Relaxed structures from a DFT study of the gas-phase insertion Ru(CH3)Cp(CO)2 + SiH2 → Ru(SiH2CH3)Cp(CO)2

They can include metastable forms and fragments. Learned potentials proposed many of the starting structures.

A free molecule (8 C, 10 H, 2 O, 1 Ru and 1 Si atoms, singlet), relaxed in ωB97X-D3(BJ):
22
pbc="F F F"
Ru 0.253 0.55 0.22
C 0.52 -1.431 -2.804
H 0.217 -0.574 -3.427
H 1.619 -1.429 -2.736
H 0.214 -2.352 -3.324
Si -0.266 -1.342 -1.099
H -1.749 -1.433 -1.286
H 0.112 -2.592 -0.368
C 0.402 1.222 2.382
H 1.283 1.703 2.804
C -0.704 1.878 1.787
H -0.824 2.954 1.668
C -1.642 0.876 1.359
H -2.605 1.056 0.884
C -1.115 -0.4 1.721
H -1.598 -1.362 1.558
C 0.159 -0.195 2.327
H 0.813 -0.974 2.718
C 2.025 0.199 -0.243
O 3.118 -0.033 -0.506
C -0.019 1.533 -1.342
O -0.21 2.144 -2.294

The reactants' complex (8 C, 10 H, 2 O, 1 Ru and 1 Si atoms, singlet), relaxed in ωB97X-D3(BJ):
22
pbc="F F F"
Ru 0.179 -0.117 0.087
C -0.155 -0.936 2.038
H 0.03 -0.147 2.781
H 0.492 -1.792 2.28
H -1.2 -1.268 2.121
C 0.201 1.928 -0.81
H 1.113 2.346 -1.236
C -0.75 1.141 -1.518
H -0.708 0.884 -2.575
C -1.779 0.752 -0.594
H -2.657 0.152 -0.828
C -1.458 1.31 0.672
H -2.032 1.178 1.588
C -0.225 2.023 0.555
H 0.278 2.568 1.352
C -0.11 -1.94 -0.352
O -0.411 -3.037 -0.45
C 1.982 -0.302 0.586
O 3.062 -0.38 0.943
Si 1.596 -0.794 -2.191
H 2.16 -2.087 -1.618
H 0.393 -1.484 -2.829
